Relaxed structures from a DFT study of an adatom of Al on free-standing monolayer 1T-HfSe2

They can include metastable forms and reference structures, such as a clean host or a free molecule. Learned potentials proposed many of the starting structures, and made any amorphous part.

A slab (AlHf36Se72, charge -2, net moment 1 μB), relaxed in r2SCAN+rVV10:
109
Lattice="22.5286 0 0 -11.2643 19.5103 0 0 0 19" pbc="T T F"
Se 1.89 1.095 7.137
Se 16.889 1.096 7.137
Se 20.653 1.089 7.149
Se 0.012 4.345 7.139
Se 18.765 4.345 7.135
Se 7.512 17.335 7.141
Se 11.265 17.334 7.138
Se 5.64 1.095 7.169
Se 9.39 1.091 7.172
Se 13.139 1.094 7.171
Se 3.774 4.349 7.153
Se 7.513 4.345 7.176
Se 11.267 4.343 7.174
Se 15.004 4.35 7.155
Se -1.876 7.594 7.158
Se 1.888 7.594 7.17
Se 5.638 7.59 7.175
Se 9.39 7.592 7.185
Se 13.14 7.59 7.174
Se 16.89 7.593 7.17
Se -3.753 10.843 7.173
Se 0.003 10.844 7.172
Se 3.76 10.841 7.175
Se 7.515 10.84 7.177
Se 11.264 10.841 7.177
Se 15.018 10.84 7.172
Se -5.629 14.092 7.171
Se -1.875 14.094 7.178
Se 1.88 14.094 7.172
Se 5.637 14.086 7.172
Se 9.389 14.074 7.153
Se 13.141 14.085 7.17
Se -7.505 17.344 7.161
Se -3.751 17.346 7.171
Se 0.002 17.347 7.174
Se 3.756 17.346 7.162
Hf 3.764 0.003 8.718
Hf 7.514 0.002 8.729
Hf 11.266 0.002 8.732
Hf 15.016 0.007 8.719
Hf -1.876 3.285 8.66
Hf 1.929 3.286 8.678
Hf 5.651 3.252 8.742
Hf 9.39 3.258 8.737
Hf 13.129 3.254 8.741
Hf 16.85 3.284 8.678
Hf -3.758 6.511 8.718
Hf 0.005 6.514 8.716
Hf 3.764 6.522 8.742
Hf 7.515 6.508 8.744
Hf 11.267 6.508 8.744
Hf 15.016 6.521 8.741
Hf -5.628 9.76 8.732
Hf -1.876 9.756 8.732
Hf 1.878 9.762 8.731
Hf 5.636 9.758 8.738
Hf 9.391 9.756 8.745
Hf 13.145 9.757 8.739
Hf -7.504 13.008 8.732
Hf -3.752 13.01 8.736
Hf 0.002 13.01 8.737
Hf 3.755 13.011 8.733
Hf 7.501 12.997 8.743
Hf 11.277 12.996 8.744
Hf 9.39 16.203 8.677
Hf -9.381 16.253 8.718
Hf -5.63 16.262 8.73
Hf -1.874 16.262 8.737
Hf 1.883 16.264 8.732
Hf 5.633 16.258 8.719
Hf -11.237 19.5 8.658
Hf 7.49 19.503 8.66
Se -0.008 2.166 10.282
Se 3.743 2.174 10.278
Se 7.511 2.166 10.302
Se 11.268 2.167 10.3
Se 15.038 2.177 10.283
Se 18.787 2.166 10.283
Se -1.875 5.405 10.267
Se 1.874 5.408 10.281
Se 5.632 5.421 10.297
Se 9.39 5.419 10.306
Se 13.149 5.421 10.299
Se 16.904 5.408 10.283
Se -3.751 8.664 10.292
Se 0.001 8.664 10.29
Se 3.752 8.675 10.302
Se 7.51 8.676 10.304
Se 11.27 8.675 10.307
Se 15.028 8.675 10.301
Se -5.628 11.926 10.295
Se -1.875 11.923 10.297
Se 1.88 11.926 10.295
Se 5.631 11.929 10.304
Se 9.39 11.929 10.299
Se 13.149 11.929 10.304
Se -7.514 15.184 10.292
Se -3.755 15.179 10.294
Se 0.005 15.18 10.296
Se 3.765 15.184 10.291
Se 7.524 15.191 10.281
Se 11.257 15.19 10.28
Se -9.4 18.438 10.266
Se -5.638 18.432 10.291
Se -1.875 18.43 10.293
Se 1.889 18.434 10.292
Se 5.652 18.44 10.267
Se 9.391 18.442 10.284
Al 20.654 1.087 11.865

A slab (AlHf36Se72, charge +2, net moment 1 μB), relaxed in HSE06:
109
Lattice="22.623 0 0 -11.3115 19.5921 0 0 0 19" pbc="T T F"
Se 1.891 1.099 7.027
Se 5.659 1.095 7.039
Se 9.426 1.093 7.039
Se 13.193 1.095 7.036
Se 16.962 1.099 7.024
Se 20.738 1.087 7.025
Se 0.013 4.352 7.028
Se 3.786 4.362 7.038
Se 11.31 4.357 7.048
Se 15.068 4.362 7.035
Se 18.841 4.353 7.025
Se -1.885 7.615 7.031
Se 1.894 7.617 7.041
Se 13.192 7.617 7.049
Se 16.959 7.618 7.038
Se -3.772 10.881 7.031
Se 0.002 10.881 7.031
Se 3.776 10.879 7.041
Se 15.077 10.88 7.04
Se -5.658 14.147 7.03
Se -1.885 14.148 7.028
Se 1.887 14.146 7.03
Se 5.66 14.14 7.038
Se 9.427 14.131 7.038
Se 13.192 14.14 7.039
Se -7.543 17.415 7.03
Se -3.771 17.416 7.03
Se 0 17.415 7.029
Se 3.773 17.414 7.028
Se 7.548 17.402 7.026
Se 11.305 17.403 7.027
Se 7.541 4.357 7.05
Se 5.66 7.616 7.051
Se 9.426 7.617 7.056
Se 7.544 10.879 7.05
Se 11.308 10.88 7.05
Hf -1.886 3.291 8.54
Hf -11.289 19.576 8.54
Hf 7.518 19.578 8.537
Hf 1.939 3.295 8.564
Hf 5.679 3.264 8.615
Hf 9.428 3.266 8.607
Hf 13.177 3.265 8.611
Hf 16.917 3.295 8.562
Hf -3.775 6.546 8.589
Hf 0.006 6.546 8.59
Hf 7.546 6.533 8.62
Hf 11.309 6.534 8.617
Hf 3.781 6.551 8.617
Hf 15.073 6.55 8.613
Hf -5.653 9.803 8.593
Hf -1.885 9.801 8.588
Hf 1.884 9.803 8.594
Hf 5.658 9.795 8.609
Hf 9.428 9.792 8.618
Hf 13.197 9.795 8.607
Hf 7.53 13.042 8.614
Hf 11.325 13.042 8.614
Hf -7.533 13.058 8.593
Hf -3.768 13.062 8.589
Hf -0.002 13.062 8.588
Hf 3.764 13.059 8.593
Hf -9.414 16.313 8.588
Hf -5.65 16.323 8.587
Hf -1.885 16.323 8.587
Hf 1.881 16.323 8.585
Hf 5.645 16.314 8.586
Hf 9.427 16.265 8.565
Hf -7.525 19.588 8.588
Hf -3.765 19.586 8.592
Hf -0.004 19.586 8.59
Hf 3.755 19.588 8.585
Se 15.094 2.178 10.148
Se 18.865 2.17 10.15
Se -1.885 5.429 10.138
Se 16.972 5.435 10.149
Se -1.884 11.974 10.149
Se -3.769 15.24 10.148
Se 0.003 15.24 10.148
Se -9.436 18.51 10.136
Se 1.891 18.503 10.149
Se 5.668 18.511 10.135
Se -0.011 2.17 10.151
Se 3.762 2.178 10.151
Se 7.545 2.17 10.167
Se 11.313 2.17 10.165
Se 1.883 5.434 10.152
Se 5.656 5.442 10.171
Se 9.429 5.439 10.174
Se 13.2 5.441 10.168
Se -3.767 8.706 10.152
Se -0.002 8.706 10.153
Se 3.767 8.714 10.169
Se 7.54 8.711 10.175
Se 11.317 8.71 10.174
Se 15.089 8.714 10.166
Se -5.651 11.976 10.153
Se 1.884 11.976 10.154
Se 5.65 11.977 10.167
Se 9.428 11.976 10.17
Se 13.206 11.976 10.167
Se -7.539 15.243 10.151
Se 3.772 15.243 10.15
Se 7.547 15.248 10.15
Se 11.308 15.247 10.151
Se -5.657 18.503 10.151
Se -1.883 18.501 10.152
Se 9.426 18.521 10.15
Al 20.745 1.097 11.976

A slab (AlHf36Se72, charge +1, net moment 2 μB), relaxed in HSE06:
109
Lattice="22.623 0 0 -11.3115 19.5921 0 0 0 19" pbc="T T F"
Se 1.948 1.135 7.307
Se 20.678 1.133 7.313
Se 11.31 17.337 7.334
Se 5.708 1.131 7.41
Se 16.917 1.129 7.411
Se 0.001 4.331 7.436
Se 3.83 4.39 7.426
Se 18.796 4.389 7.422
Se -1.886 14.15 7.448
Se 1.888 14.15 7.45
Se 9.433 14.081 7.442
Se 13.19 14.079 7.438
Se -7.564 17.427 7.436
Se -3.77 17.421 7.439
Se 0.001 17.423 7.442
Se 3.771 17.422 7.443
Se 7.568 17.427 7.443
Se 9.436 1.108 7.452
Se 13.189 1.108 7.454
Se 7.564 4.375 7.47
Se 11.312 4.372 7.489
Se 15.06 4.374 7.467
Se -1.892 7.618 7.454
Se 1.894 7.618 7.456
Se 5.676 7.624 7.482
Se 9.436 7.621 7.508
Se 13.188 7.621 7.505
Se 16.949 7.625 7.478
Se -3.779 10.881 7.465
Se 0.001 10.884 7.454
Se 3.781 10.881 7.468
Se 7.553 10.87 7.493
Se 11.312 10.86 7.5
Se 15.071 10.87 7.489
Se -5.664 14.142 7.456
Se 5.666 14.142 7.461
Hf 0.002 0.003 8.602
Hf 3.868 0.06 8.906
Hf 18.754 0.059 8.912
Hf 1.988 3.315 8.915
Hf 20.638 3.314 8.91
Hf 9.423 16.211 8.928
Hf 13.2 16.212 8.915
Hf 7.579 -0.002 9.002
Hf 11.312 0 9.012
Hf 5.714 3.291 9.026
Hf 9.444 3.264 9.042
Hf 13.18 3.263 9.041
Hf 16.912 3.29 9.022
Hf 0.001 6.527 8.993
Hf -3.784 6.563 9.02
Hf 3.786 6.563 9.024
Hf -5.65 9.796 9.038
Hf -1.878 9.802 9.011
Hf 1.88 9.802 9.012
Hf 5.652 9.795 9.042
Hf -7.512 13.031 9.034
Hf 7.513 13.031 9.04
Hf -3.758 13.067 9.008
Hf 0.001 13.067 9.012
Hf 3.759 13.067 9.013
Hf -5.646 16.331 8.991
Hf -1.878 16.33 9.001
Hf 1.88 16.33 9.003
Hf 5.647 16.331 8.993
Hf 3.734 19.589 9.008
Hf 7.556 6.534 9.064
Hf 11.312 6.523 9.075
Hf 15.069 6.533 9.059
Hf 9.422 9.774 9.076
Hf 13.202 9.774 9.074
Hf 11.311 12.995 9.06
Se 0.001 2.118 10.451
Se 3.76 2.165 10.529
Se 18.863 2.168 10.529
Se -1.887 5.402 10.539
Se 1.885 5.402 10.542
Se -7.568 15.259 10.541
Se 7.566 15.258 10.548
Se 11.315 15.262 10.541
Se -9.466 18.536 10.452
Se -5.679 18.523 10.53
Se 5.678 18.524 10.534
Se 9.467 18.537 10.459
Se 7.542 2.162 10.581
Se 11.313 2.16 10.602
Se 15.082 2.165 10.581
Se 5.647 5.436 10.594
Se 9.425 5.429 10.621
Se 13.202 5.43 10.617
Se 16.977 5.436 10.59
Se -3.758 8.706 10.588
Se -0.001 8.688 10.567
Se 3.757 8.706 10.59
Se 7.528 8.708 10.624
Se 11.314 8.703 10.632
Se 15.097 8.707 10.62
Se -5.644 11.982 10.593
Se -1.883 11.975 10.57
Se 1.882 11.975 10.571
Se 5.644 11.982 10.597
Se 9.419 11.979 10.613
Se 13.207 11.979 10.61
Se 0 15.241 10.564
Se -3.782 15.251 10.563
Se 3.782 15.252 10.566
Se -1.888 18.496 10.572
Se 1.888 18.496 10.575
Al 11.312 19.582 11.693

A slab (AlHf36Se72, charge +2, net moment 1 μB), relaxed in rev-vdW-DF2:
109
Lattice="22.4991 0 0 -11.2495 19.4848 0 0 0 19" pbc="T T F"
Se 1.949 1.125 7.27
Se 20.55 1.125 7.268
Se 11.25 17.234 7.269
Se 5.691 1.128 7.38
Se 9.388 1.106 7.438
Se 13.111 1.106 7.438
Se 16.807 1.128 7.378
Se 0 4.31 7.392
Se 3.822 4.363 7.379
Se 18.677 4.364 7.377
Se -1.89 7.577 7.395
Se 1.891 7.576 7.395
Se 5.652 7.577 7.438
Se 16.847 7.577 7.436
Se -3.763 10.818 7.409
Se 0.001 10.825 7.391
Se 3.764 10.818 7.411
Se 7.514 10.802 7.439
Se 14.985 10.802 7.438
Se 9.381 13.99 7.381
Se 13.118 13.991 7.38
Se -5.634 14.06 7.398
Se -1.875 14.073 7.393
Se 1.876 14.073 7.393
Se 5.634 14.06 7.399
Se -7.516 17.329 7.394
Se -3.743 17.333 7.398
Se 0 17.334 7.411
Se 3.744 17.333 7.399
Se 7.517 17.329 7.394
Se 7.532 4.349 7.453
Se 11.25 4.343 7.473
Se 14.967 4.348 7.452
Se 9.386 7.572 7.475
Se 13.113 7.571 7.474
Se 11.249 10.788 7.455
Hf 22.497 0 8.546
Hf 3.86 0.055 8.874
Hf 18.637 0.059 8.872
Hf 1.978 3.315 8.874
Hf 20.516 3.316 8.873
Hf 0 6.512 8.946
Hf 9.369 16.112 8.873
Hf 13.13 16.112 8.873
Hf -5.609 16.227 8.95
Hf 5.686 3.283 9.021
Hf 16.807 3.285 9.02
Hf -3.767 6.54 8.994
Hf 3.765 6.54 8.997
Hf -5.621 9.745 9.005
Hf 5.62 9.745 9.006
Hf -1.868 9.752 8.966
Hf 1.868 9.754 8.967
Hf 11.249 12.915 9.024
Hf -7.47 12.953 8.999
Hf -3.737 12.99 8.968
Hf 0 12.99 8.973
Hf 3.738 12.991 8.969
Hf 7.469 12.953 9
Hf -1.869 16.226 8.969
Hf 1.87 16.226 8.97
Hf 5.611 16.23 8.951
Hf -3.704 19.476 8.998
Hf 0 19.48 9.006
Hf 3.702 19.477 8.998
Hf 9.392 3.254 9.051
Hf 13.102 3.255 9.051
Hf 7.514 6.507 9.052
Hf 11.248 6.495 9.074
Hf 14.982 6.509 9.051
Hf 9.37 9.721 9.054
Hf 13.127 9.722 9.053
Se 0 2.109 10.41
Se -9.423 18.43 10.409
Se 9.424 18.431 10.409
Se 3.732 2.155 10.506
Se 18.768 2.155 10.505
Se -1.869 5.38 10.517
Se 1.869 5.38 10.518
Se 0 8.646 10.54
Se -1.873 11.908 10.548
Se 1.873 11.908 10.549
Se -7.526 15.176 10.52
Se -3.761 15.161 10.543
Se 0 15.152 10.55
Se 3.762 15.161 10.544
Se 7.526 15.176 10.521
Se 11.25 15.177 10.507
Se -5.656 18.414 10.52
Se 5.657 18.415 10.52
Se 11.25 2.145 10.615
Se 7.495 2.151 10.595
Se 15.006 2.151 10.594
Se 5.609 5.415 10.594
Se 9.369 5.409 10.634
Se 13.131 5.409 10.634
Se 16.891 5.415 10.593
Se -3.732 8.665 10.572
Se 3.733 8.665 10.573
Se 7.482 8.669 10.616
Se 11.25 8.665 10.636
Se 15.018 8.669 10.615
Se -5.611 11.918 10.574
Se 5.612 11.918 10.576
Se 9.365 11.919 10.598
Se 13.135 11.919 10.597
Se -1.878 18.385 10.575
Se 1.879 18.386 10.575
Al -0.001 0 11.732

A slab (AlHf36Se72, charge +1), relaxed in rev-vdW-DF2:
109
Lattice="22.4991 0 0 -11.2495 19.4848 0 0 0 19" pbc="T T F"
Se 1.886 1.092 7.048
Se 16.863 1.092 7.048
Se 20.624 1.082 7.05
Se 0.013 4.335 7.048
Se 18.735 4.335 7.048
Se 7.502 17.305 7.046
Se 11.247 17.305 7.048
Se 5.632 1.093 7.074
Se 9.374 1.092 7.08
Se 13.116 1.093 7.074
Se 3.775 4.345 7.069
Se 7.504 4.337 7.093
Se 11.246 4.336 7.094
Se 14.973 4.344 7.069
Se -1.875 7.577 7.061
Se 1.888 7.578 7.075
Se 5.632 7.576 7.094
Se 9.374 7.577 7.104
Se 13.116 7.576 7.094
Se 16.86 7.578 7.074
Se -3.753 10.823 7.066
Se 0.002 10.824 7.066
Se 3.758 10.819 7.079
Se 7.504 10.817 7.094
Se 11.244 10.818 7.094
Se 14.99 10.819 7.079
Se 9.374 14.042 7.069
Se -5.627 14.07 7.066
Se -1.876 14.072 7.064
Se 1.876 14.07 7.065
Se 5.631 14.058 7.073
Se 13.118 14.059 7.075
Se -7.5 17.319 7.061
Se -3.75 17.322 7.066
Se -0.001 17.322 7.066
Se 3.749 17.319 7.06
Hf -1.874 3.277 8.574
Hf 1.932 3.28 8.593
Hf 16.816 3.279 8.593
Hf -3.754 6.51 8.633
Hf 0.006 6.512 8.634
Hf -5.622 9.75 8.643
Hf -1.875 9.747 8.637
Hf 1.872 9.751 8.644
Hf -7.491 12.988 8.644
Hf -3.747 12.991 8.64
Hf -0.004 12.991 8.64
Hf 3.741 12.989 8.642
Hf -9.362 16.225 8.634
Hf -5.62 16.234 8.637
Hf -1.876 16.233 8.64
Hf 1.868 16.233 8.636
Hf 5.611 16.225 8.631
Hf 9.374 16.17 8.593
Hf -11.225 19.468 8.573
Hf -7.484 19.481 8.634
Hf -3.746 19.477 8.644
Hf -0.007 19.477 8.644
Hf 3.731 19.48 8.633
Hf 7.474 19.468 8.572
Hf 5.65 3.246 8.671
Hf 9.374 3.248 8.667
Hf 13.098 3.245 8.673
Hf 3.761 6.518 8.672
Hf 7.505 6.498 8.682
Hf 11.245 6.498 8.683
Hf 14.989 6.517 8.672
Hf 5.625 9.742 8.667
Hf 9.375 9.738 8.682
Hf 13.124 9.742 8.667
Hf 7.484 12.969 8.671
Hf 11.264 12.969 8.673
Se -0.006 2.162 10.199
Se 3.734 2.165 10.209
Se 7.499 2.154 10.239
Se 11.249 2.153 10.24
Se 15.016 2.164 10.21
Se 18.754 2.161 10.198
Se -1.876 5.394 10.196
Se 1.867 5.398 10.21
Se 5.62 5.409 10.243
Se 13.129 5.409 10.244
Se 16.882 5.398 10.21
Se -3.746 8.655 10.216
Se -0.004 8.655 10.217
Se 3.74 8.665 10.239
Se 15.009 8.665 10.239
Se -5.621 11.909 10.221
Se -1.875 11.906 10.216
Se 1.871 11.909 10.22
Se 5.614 11.912 10.238
Se 9.374 11.911 10.244
Se 13.134 11.912 10.24
Se -7.502 15.16 10.217
Se -3.752 15.155 10.216
Se 0.001 15.155 10.215
Se 3.751 15.16 10.214
Se 7.507 15.168 10.209
Se 11.24 15.168 10.211
Se -9.391 18.411 10.196
Se -5.631 18.401 10.216
Se -1.875 18.397 10.221
Se 1.881 18.401 10.216
Se 5.64 18.409 10.194
Se 9.374 18.408 10.199
Se 9.374 5.406 10.252
Se 7.494 8.662 10.252
Se 11.255 8.662 10.252
Al 20.623 1.082 11.954

A slab (AlHf36Se72, net moment 1 μB), relaxed in rev-vdW-DF2:
109
Lattice="22.4991 0 0 -11.2495 19.4848 0 0 0 19" pbc="T T F"
Se 1.888 1.091 7.074
Se 5.633 1.096 7.109
Se 9.375 1.092 7.11
Se 13.117 1.095 7.108
Se 16.861 1.091 7.072
Se 20.624 1.085 7.079
Se 0.011 4.34 7.074
Se 3.779 4.348 7.097
Se 7.5 4.337 7.124
Se 11.247 4.337 7.121
Se 14.971 4.348 7.097
Se 18.737 4.34 7.072
Se -1.876 7.579 7.094
Se 1.889 7.58 7.111
Se 5.63 7.576 7.124
Se 9.374 7.578 7.133
Se 13.119 7.577 7.122
Se 16.86 7.58 7.11
Se -3.752 10.825 7.102
Se 0.002 10.826 7.103
Se 3.756 10.821 7.112
Se 7.504 10.82 7.122
Se 11.246 10.821 7.123
Se 14.992 10.82 7.109
Se 9.374 14.039 7.094
Se -5.625 14.07 7.1
Se -1.875 14.073 7.105
Se 1.875 14.071 7.102
Se 5.63 14.059 7.108
Se 13.119 14.059 7.107
Se -7.499 17.32 7.092
Se -3.748 17.322 7.1
Se -0.002 17.322 7.101
Se 3.748 17.321 7.092
Se 7.497 17.307 7.072
Se 11.25 17.306 7.072
Hf -1.875 3.279 8.604
Hf 1.933 3.283 8.617
Hf 16.82 3.28 8.617
Hf 9.375 16.171 8.613
Hf -11.226 19.472 8.602
Hf 7.476 19.472 8.602
Hf 14.985 0 8.667
Hf 5.649 3.244 8.708
Hf 9.376 3.25 8.697
Hf 13.102 3.245 8.704
Hf -3.755 6.508 8.668
Hf 0.006 6.512 8.667
Hf 3.76 6.518 8.709
Hf 7.505 6.497 8.711
Hf 11.247 6.498 8.711
Hf 14.991 6.516 8.705
Hf -5.622 9.749 8.679
Hf -1.876 9.747 8.675
Hf 5.627 9.742 8.698
Hf 9.376 9.738 8.71
Hf 13.124 9.742 8.698
Hf 1.872 9.751 8.681
Hf -7.492 12.989 8.677
Hf -3.749 12.992 8.68
Hf -0.003 12.992 8.681
Hf 3.742 12.99 8.678
Hf 7.485 12.972 8.705
Hf 11.264 12.97 8.705
Hf -9.366 16.225 8.665
Hf -5.622 16.236 8.672
Hf -1.876 16.235 8.68
Hf 1.872 16.237 8.674
Hf 5.615 16.228 8.665
Hf -7.487 19.482 8.667
Hf -3.746 19.48 8.677
Hf -0.005 19.48 8.678
Se -0.005 2.163 10.232
Se 3.729 2.167 10.242
Se 15.02 2.167 10.244
Se 18.751 2.163 10.231
Se -1.875 5.393 10.228
Se 1.865 5.394 10.245
Se 16.882 5.394 10.244
Se 7.512 15.173 10.242
Se 11.237 15.173 10.241
Se -9.392 18.412 10.225
Se 5.643 18.413 10.226
Se 9.374 18.406 10.23
Se 7.501 2.154 10.274
Se 11.249 2.155 10.272
Se 5.622 5.411 10.275
Se 9.375 5.407 10.283
Se 13.129 5.411 10.274
Se -3.748 8.653 10.255
Se -0.004 8.653 10.254
Se 3.741 8.667 10.276
Se 7.496 8.664 10.283
Se 11.255 8.663 10.284
Se 15.008 8.666 10.274
Se -5.624 11.91 10.256
Se -1.876 11.905 10.256
Se 1.873 11.91 10.257
Se 5.616 11.913 10.274
Se 9.375 11.912 10.273
Se 13.134 11.913 10.274
Se -7.504 15.161 10.252
Se -3.753 15.157 10.254
Se 0.002 15.157 10.256
Se 3.754 15.162 10.252
Se -5.632 18.402 10.252
Se -1.875 18.401 10.255
Se 1.882 18.404 10.252
Al 20.622 1.084 11.928
